Relaxed point defects in SrMgCu10 (Pmmm)

Each is one defect in a periodic cell, named by the atoms that it adds and removes. Nearby atoms may have rearranged, and its site needn't be the most stable one. Unless it was free, the lattice is the bulk crystal's, which may come from another functional.

One interstitial H atom (Cu40HMg4Sr4), relaxed in r2SCAN with the lattice free:
49
Lattice="-8.0638 -5.0031 0 -8.0638 5.0031 0 0 5.0032 -8.7151" pbc="T T T"
Cu -4.029 2.504 -7.117
Cu -8.065 7.507 -7.079
Cu -12.097 2.504 -7.038
Cu -8.055 2.504 -6.983
Cu -10.088 1.277 -6.434
Cu -6.012 1.275 -6.422
Cu -14.118 3.735 -6.45
Cu -10.088 3.731 -6.434
Cu -6.012 3.733 -6.422
Cu -2.016 3.734 -6.449
Cu -10.079 6.277 -6.449
Cu -6.054 6.276 -6.45
Cu -8.06 0.027 -5.704
Cu -12.09 4.986 -5.69
Cu -8.06 4.981 -5.704
Cu -4.026 5.025 -5.69
Cu -10.07 0.002 -4.361
Cu -6.05 0.002 -4.361
Mg -4.013 2.504 -4.398
Cu -10.07 5.006 -4.361
Cu -6.05 5.006 -4.361
Mg -8.056 7.507 -4.389
Mg -12.077 2.504 -4.325
Mg -8.056 2.504 -4.333
Cu -12.09 -0.017 -3.032
Cu -8.06 -0.022 -3.018
Cu -4.026 0.022 -3.032
Cu -8.06 5.03 -3.018
Cu -10.088 -1.272 -2.288
Cu -6.012 -1.27 -2.3
Cu -14.076 1.275 -2.3
Cu -10.079 1.274 -2.273
Cu -6.054 1.273 -2.273
Cu -2.025 1.277 -2.288
Cu -10.079 3.734 -2.273
Cu -6.054 3.735 -2.273
Cu -8.055 -2.499 -1.739
Cu -4.033 2.504 -1.684
Cu -12.093 2.504 -1.605
Cu -8.065 2.504 -1.643
Sr -8.062 -4.989 -0.004
Cu -10.103 -2.499 -0.004
H -7.85 -2.499 -0.004
Cu -6.046 -2.499 -0.004
Sr -12.087 -0.014 -0.004
Sr -8.062 -0.01 -0.004
Sr -4.023 0.019 -0.004
Cu -10.063 2.504 -0.004
Cu -6.05 2.504 -0.004
